Relaxed structures from a DFT study of these cases:
- bis(acetylacetonato)dicarbonylruthenium adsorbed on a full inhibitor layer of (dimethylamino)trimethylsilane (bound by SiMe3(NMe2) + H* → SiC3H9* + C2H7N; 0.7 per nm²) on methylated amorphous SiO2 (a model of SiOCH), with 2.8 Si-CH3 and 1.4 OH per nm²
- the reaction O-H* + Ru(acac)2(CO)2 → O-Ru(acac)(CO)2* + Hacac (Ru(acac)2(CO)2 = bis(acetylacetonato)dicarbonylruthenium) at a full inhibitor layer of (dimethylamino)trimethylsilane (bound by SiMe3(NMe2) + H* → SiC3H9* + C2H7N; 0.7 per nm²) on methylated amorphous SiO2 (a model of SiOCH), with 2.8 Si-CH3 and 1.4 OH per nm²
- the reaction Ru(acac)2(CO)2 → Ru(acac)2(CO)* + CO (Ru(acac)2(CO)2 = bis(acetylacetonato)dicarbonylruthenium) at a full inhibitor layer of (dimethylamino)trimethylsilane (bound by SiMe3(NMe2) + H* → SiC3H9* + C2H7N; 0.7 per nm²) on methylated amorphous SiO2 (a model of SiOCH), with 2.8 Si-CH3 and 1.4 OH per nm²
- the reaction O-[C3H9Si]* + Ru(acac)2(CO)2 → O-Ru(acac)(CO)2* + [C3H9Si]acac (Ru(acac)2(CO)2 = bis(acetylacetonato)dicarbonylruthenium) at a full inhibitor layer of (dimethylamino)trimethylsilane (bound by SiMe3(NMe2) + H* → SiC3H9* + C2H7N; 0.7 per nm²) on methylated amorphous SiO2 (a model of SiOCH), with 2.8 Si-CH3 and 1.4 OH per nm²

They can include metastable forms and reference structures, such as a clean host or a free molecule. Learned potentials proposed many of the starting structures, and made any amorphous part.

A slab (C11H26O60RuSi29), relaxed in r2SCAN+rVV10 with the first 34 atoms held:
127
Lattice="12.0481 0 0 -0.1842 12.0409 0 0 0 30" pbc="T T F"
H 6.495 8.504 6
H 1.397 2.37 6.221
H 5.891 4.253 6.189
H 11.44 11.547 6.235
O 0.269 11.591 6.618
O 0.771 2.226 6.933
O 8.161 3.645 7.092
H 10.633 4.226 7.212
Si 6.606 3.958 7.436
Si 6.571 8.685 7.449
Si 0.771 0.764 7.654
O 7.192 10.182 7.744
H 2.94 4.14 7.884
Si 9.444 3.98 8.027
O 5.941 2.668 8.148
O 7.549 7.546 8.092
O 5.076 8.57 8.086
O 2.237 0.405 8.21
O 6.488 5.182 8.481
O 9.145 0.083 8.704
O 11.695 0.874 8.784
O 9.067 5.368 8.81
O 3.884 10.753 8.875
O 9.703 2.679 8.951
Si 7.654 6.183 8.968
Si 7.948 10.878 9.001
Si 3.326 0.06 9.346
Si 10.2 1.178 9.301
Si 4.285 9.267 9.312
O 8.806 9.659 9.647
O 2.968 8.441 9.835
O 6.863 11.426 10.101
O 5.329 9.28 10.562
O 2.308 11.819 10.685
Si 3.012 4.296 9.33
O 3.011 5.892 9.467
O 4.473 1.163 9.663
Si 5.367 2.515 9.67
O 4.38 3.744 9.989
O 1.796 3.598 10.145
O 7.306 6.465 10.518
Si 2.848 7.023 10.576
O 6.535 2.635 10.808
O 10.321 1.084 10.903
Si 9.201 9.486 11.214
O 1.403 6.795 11.282
O 11.721 3.256 11.538
O 10.677 10.034 11.485
O 4.132 7.031 11.582
Si 1.29 3.314 11.66
O 9.017 7.972 11.72
Si 7.091 11.469 11.714
Si 10.464 2.323 11.939
O 9.039 3.153 11.877
Si 4.965 8.4 11.915
Si 7.574 2.416 12.039
Si 7.673 7.096 11.953
Si 2.002 0.297 12.128
O 7.922 0.85 12.057
O 8.172 10.352 12.098
O 1.962 1.928 12.206
O 0.319 11.826 12.341
O 6.403 7.965 12.52
O 1.684 4.575 12.635
Si 1.157 6.119 12.742
O 5.861 11.261 12.744
Si 11.417 10.615 12.798
O 3.961 9.251 12.854
O 8.008 5.974 13.042
O 11.698 6.126 13.35
O 0.257 9.356 13.301
O 2.73 11.631 13.275
O 10.767 1.812 13.42
O 7.059 2.762 13.537
H 9.209 3.873 13.748
O 1.931 7.173 13.73
Si 3.354 10.283 13.947
O 10.41 11.251 13.901
Si 1.128 8.472 14.338
Si 5.968 11.249 14.409
Si 10.338 0.719 14.556
O 9.176 4.278 14.625
Si 8.508 5.767 14.578
H 7.079 9.122 14.71
H 8.283 10.406 14.741
O 8.76 1.007 14.802
O 6.209 0.729 14.931
Si 7.376 1.859 14.902
Si 11.311 6.456 14.933
O 2.254 9.505 14.875
O 4.535 10.693 14.943
O 9.723 6.794 14.98
C 7.279 10.138 15.056
O 2.441 2.509 15.258
H 6.234 5.469 15.431
O 0.075 7.828 15.388
H 11.46 4.128 15.721
C 7.105 6.053 15.73
H 6.829 7.109 15.699
C 1.837 1.681 15.765
O 11.146 0.921 15.891
H 0.904 5.039 16.038
C 11.86 5.091 16.04
H 7.242 10.145 16.149
C 7.236 2.766 16.491
H 6.319 3.354 16.54
Ru 0.874 0.334 16.625
H 8.09 3.408 16.687
H 7.357 5.803 16.761
H 11.54 5.271 17.069
H 4.198 9.218 17.221
O 11.691 10.742 17.186
O 2.412 11.449 17.213
H 7.184 2.008 17.276
H 10.434 8.544 17.359
C 0.083 9.721 17.83
C 2.491 10.32 17.799
C 0.811 1.449 18.016
C 3.888 9.847 18.06
H 4.567 10.696 18.105
C 11.074 8.738 18.22
C 1.414 9.5 18.164
H 11.496 7.806 18.59
H 1.651 8.583 18.684
O 0.753 2.166 18.914
H 10.45 9.184 18.999
H 3.945 9.256 18.973
